Relaxed crystal structures

CuFeSe2 (R3m), relaxed in r2SCAN:
{"group": "R3m", "cell": {"a": 3.927, "c": 19.072}, "sites": [["Cu", "3a", 0, 0, 0], ["Fe", "3a", 0, 0, 0.4922], ["Se", "3a", 0, 0, 0.3696], ["Se", "3a", 0, 0, 0.8717]]}

MnFeSe2 (R3m), relaxed in r2SCAN:
{"group": "R3m", "cell": {"a": 4.049, "c": 20.045}, "sites": [["Fe", "3a", 0, 0, 0], ["Mn", "3a", 0, 0, 0.4989], ["Se", "3a", 0, 0, 0.3728], ["Se", "3a", 0, 0, 0.8781]]}

Mn2TeSe (R3m), relaxed in r2SCAN:
{"group": "R3m", "cell": {"a": 4.286, "c": 21.075}, "sites": [["Mn", "3a", 0, 0, 0], ["Mn", "3a", 0, 0, 0.4859], ["Se", "3a", 0, 0, 0.3663], ["Te", "3a", 0, 0, 0.87]]}

Mn2SeS (R3m), relaxed in r2SCAN:
{"group": "R3m", "cell": {"a": 4.017, "c": 19.74}, "sites": [["Mn", "3a", 0, 0, 0], ["Mn", "3a", 0, 0, 0.4903], ["S", "3a", 0, 0, 0.369], ["Se", "3a", 0, 0, 0.8717]]}

MnTe (Cm), relaxed in r2SCAN:
{"group": "Cm", "cell": {"a": 7.812, "b": 4.152, "c": 7.792, "beta": 114.26}, "sites": [["Mn", "2a", 0, 0, 0], ["Mn", "2a", 0.0776, 0, 0.4572], ["Te", "2a", 0.2479, 0, 0.8338], ["Te", "2a", 0.6944, 0, 0.2995]]}
